Relaxed structures: Fm-3m Al(100) on P42/mnm CoGa3(100)

5 cells of Al(100) on 1 of CoGa3(100), with [031] along [010]; the film is strained by +1.0% and −2.0% in the plane and +0.8% along its normal. The learned potential PET-MAD placed the film on the substrate, for up to three pairs of terminations. DFT then relaxed up to 6 Å on each side of the interface, with the rest of the substrate held and the rest of the film rigid, and the same atoms of each slab alone.

The interface (Al30Co8Ga24), relaxed in r2SCAN+rVV10:
62
Lattice="6.1609 0 0 0 6.3547 0 0 0 38.4" pbc="T T F"
Ga 3.028 3.172 7.554
Ga 3.258 0.029 7.731
Ga 0.927 1.476 8.707
Ga 0.918 4.862 8.7
Co 5.282 6.353 8.889
Ga 4.003 1.695 9.835
Ga 3.999 4.654 9.819
Co 2.089 3.175 9.969
Ga 6.128 3.181 10.879
Ga 6.136 6.352 10.955
Ga 2.131 1.645 11.831
Ga 2.136 4.711 11.827
Co 4.021 3.177 11.864
Co 0.956 0 13.036
Ga 5.228 1.55 13.059
Ga 5.228 4.804 13.059
Ga 3.08 0 13.992
Ga 3.08 3.177 13.992
Ga 0.977 1.517 14.944
Ga 0.974 4.828 14.918
Co 5.21 0.002 14.959
Ga 3.966 1.59 16.137
Co 2.14 3.188 16.13
Ga 3.961 4.767 16.169
Ga 6.093 3.207 16.819
Ga 0.152 0.012 17.049
Co 4.024 3.141 17.987
Ga 2.001 4.44 18.243
Ga 2.381 1.447 18.26
Ga 4.755 5.187 18.921
Ga 5.791 2.02 19.057
Co 0.813 6.254 19.279
Al 3.869 3.014 20.522
Al 0.408 4.237 20.724
Al 2.738 5.658 20.703
Al 1.484 1.693 20.866
Al 5.219 0.37 20.96
Al 2.172 3.666 22.726
Al 3.354 1.087 22.796
Al 5.835 2.337 22.796
Al 4.639 4.803 22.758
Al 0.927 6.144 22.864
Al 5.217 0.432 24.793
Al 1.531 1.72 24.789
Al 3.988 2.975 24.782
Al 0.309 4.228 24.785
Al 2.788 5.512 24.784
Al 3.382 1.072 26.786
Al 5.846 2.343 26.786
Al 2.15 3.614 26.786
Al 4.614 4.885 26.786
Al 0.918 6.156 26.786
Al 5.228 0.435 28.808
Al 1.531 1.706 28.808
Al 3.996 2.977 28.808
Al 0.299 4.248 28.808
Al 2.763 5.519 28.808
Al 3.38 1.07 30.846
Al 5.845 2.341 30.846
Al 2.148 3.612 30.846
Al 4.612 4.883 30.846
Al 0.916 6.154 30.846

The strained slab of Fm-3m Al(100) alone (Al30), relaxed in r2SCAN+rVV10:
30
Lattice="6.1609 0 0 0 6.3547 0 0 0 24" pbc="T T F"
Al 5.238 0.428 7.06
Al 1.542 1.699 7.06
Al 4.006 2.97 7.06
Al 0.309 4.241 7.06
Al 2.774 5.512 7.06
Al 3.39 1.064 9.066
Al 5.854 2.335 9.066
Al 2.158 3.606 9.066
Al 4.622 4.877 9.066
Al 0.926 6.148 9.066
Al 5.239 0.428 11.04
Al 1.542 1.699 11.04
Al 4.006 2.97 11.04
Al 0.31 4.241 11.04
Al 2.774 5.512 11.04
Al 3.39 1.064 13.013
Al 5.855 2.335 13.013
Al 2.158 3.606 13.013
Al 4.622 4.877 13.013
Al 0.926 6.148 13.013
Al 5.236 0.427 15.035
Al 1.54 1.698 15.035
Al 4.004 2.969 15.035
Al 0.307 4.24 15.035
Al 2.772 5.511 15.035
Al 3.388 1.062 17.073
Al 5.853 2.333 17.073
Al 2.156 3.604 17.073
Al 4.621 4.875 17.073
Al 0.924 6.146 17.073

The interface (Al30Co8Ga24), relaxed in r2SCAN+rVV10:
62
Lattice="6.1609 0 0 0 6.3547 0 0 0 38.4" pbc="T T F"
Ga 0.929 1.575 7.664
Ga 0.928 4.783 7.663
Co 5.425 0.004 7.764
Ga 3.896 1.667 8.417
Ga 3.894 4.695 8.419
Co 2.094 3.179 8.874
Ga 6.078 3.181 9.763
Ga 6.082 0 9.854
Ga 2.181 1.614 10.695
Co 4.008 3.176 10.745
Ga 2.185 4.742 10.694
Co 0.966 0 11.923
Ga 5.197 1.536 11.916
Ga 5.197 4.819 11.913
Ga 3.08 0 12.858
Ga 3.08 3.177 12.858
Co 5.206 0.001 13.837
Ga 0.945 1.543 13.793
Ga 0.944 4.799 13.778
Ga 4.031 1.637 15.008
Co 2.139 3.177 14.996
Ga 4.031 4.708 15
Ga 6.155 3.198 15.886
Ga 0.054 6.322 15.935
Ga 2.076 1.698 16.9
Co 4.075 3.166 16.862
Ga 2.163 4.664 16.959
Ga 5.163 4.916 18.139
Co 0.907 6.31 18.084
Ga 5.425 1.664 18.167
Ga 3.111 0.255 18.787
Ga 3.295 3.264 19.087
Al 1.262 4.603 19.872
Al 0.517 0.671 20.447
Al 5.458 2.999 20.721
Al 4.169 5.418 20.791
Al 3.064 1.646 20.991
Al 6.151 4.87 22.56
Al 4.932 1.009 22.709
Al 1.171 2.326 22.694
Al 2.366 6.048 22.68
Al 3.643 3.59 22.769
Al 0.58 0.409 24.669
Al 3.036 1.647 24.687
Al 5.493 2.959 24.677
Al 1.778 4.217 24.68
Al 4.281 5.489 24.676
Al 4.88 1.04 26.673
Al 1.183 2.311 26.673
Al 3.648 3.582 26.673
Al 6.112 4.853 26.673
Al 2.416 6.124 26.673
Al 0.565 0.403 28.695
Al 3.029 1.674 28.695
Al 5.494 2.945 28.695
Al 1.797 4.216 28.695
Al 4.261 5.487 28.695
Al 4.878 1.038 30.733
Al 1.182 2.309 30.733
Al 3.646 3.58 30.733
Al 6.11 4.851 30.733
Al 2.414 6.122 30.733

The interface (Al30Co8Ga24), relaxed in r2SCAN+rVV10:
62
Lattice="6.1609 0 0 0 6.3547 0 0 0 38.4" pbc="T T F"
Ga 3.22 0.008 7.343
Ga 0.973 1.493 8.26
Ga 0.966 4.848 8.257
Co 5.306 6.353 8.389
Ga 3.977 1.74 9.245
Ga 3.974 4.611 9.239
Co 2.08 3.175 9.52
Ga 6.116 3.18 10.399
Ga 6.099 6.354 10.476
Ga 2.146 1.627 11.346
Ga 2.151 4.729 11.341
Co 4.02 3.177 11.366
Co 0.959 0 12.563
Ga 5.2 1.537 12.555
Ga 5.198 4.819 12.553
Ga 3.08 0 13.492
Ga 3.08 3.177 13.492
Ga 0.95 4.807 14.431
Ga 0.943 1.529 14.459
Co 5.212 6.353 14.47
Ga 4.02 1.629 15.632
Co 2.135 3.171 15.629
Ga 3.994 4.729 15.621
Ga 0.033 3.218 16.534
Ga 0.015 6.311 16.601
Co 4.059 3.18 17.437
Ga 2.2 1.547 17.605
Ga 2.215 4.751 17.661
Ga 5.42 1.733 18.709
Ga 5.164 4.797 18.78
Co 0.823 6.318 18.774
Ga 3.159 3.071 19.653
Al 2.35 0.842 20.501
Al 1.203 4.486 20.478
Al 5.971 0.324 20.929
Al 5.232 2.833 21.189
Al 3.825 5.133 21.168
Al 0.922 2.065 22.941
Al 4.444 0.886 23.034
Al 5.797 4.702 23.01
Al 2.007 5.901 22.967
Al 3.291 3.373 23.106
Al 0.197 0.249 24.98
Al 2.652 1.464 25.039
Al 5.151 2.769 25.003
Al 1.431 4.043 25.003
Al 3.896 5.295 24.999
Al 4.515 0.854 27.006
Al 0.819 2.125 27.006
Al 3.283 3.396 27.006
Al 5.747 4.667 27.006
Al 2.051 5.938 27.006
Al 0.2 0.217 29.028
Al 2.664 1.488 29.028
Al 5.129 2.759 29.028
Al 1.432 4.03 29.028
Al 3.896 5.301 29.028
Al 4.513 0.852 31.066
Al 0.817 2.123 31.066
Al 3.281 3.394 31.066
Al 5.745 4.665 31.066
Al 2.049 5.936 31.066
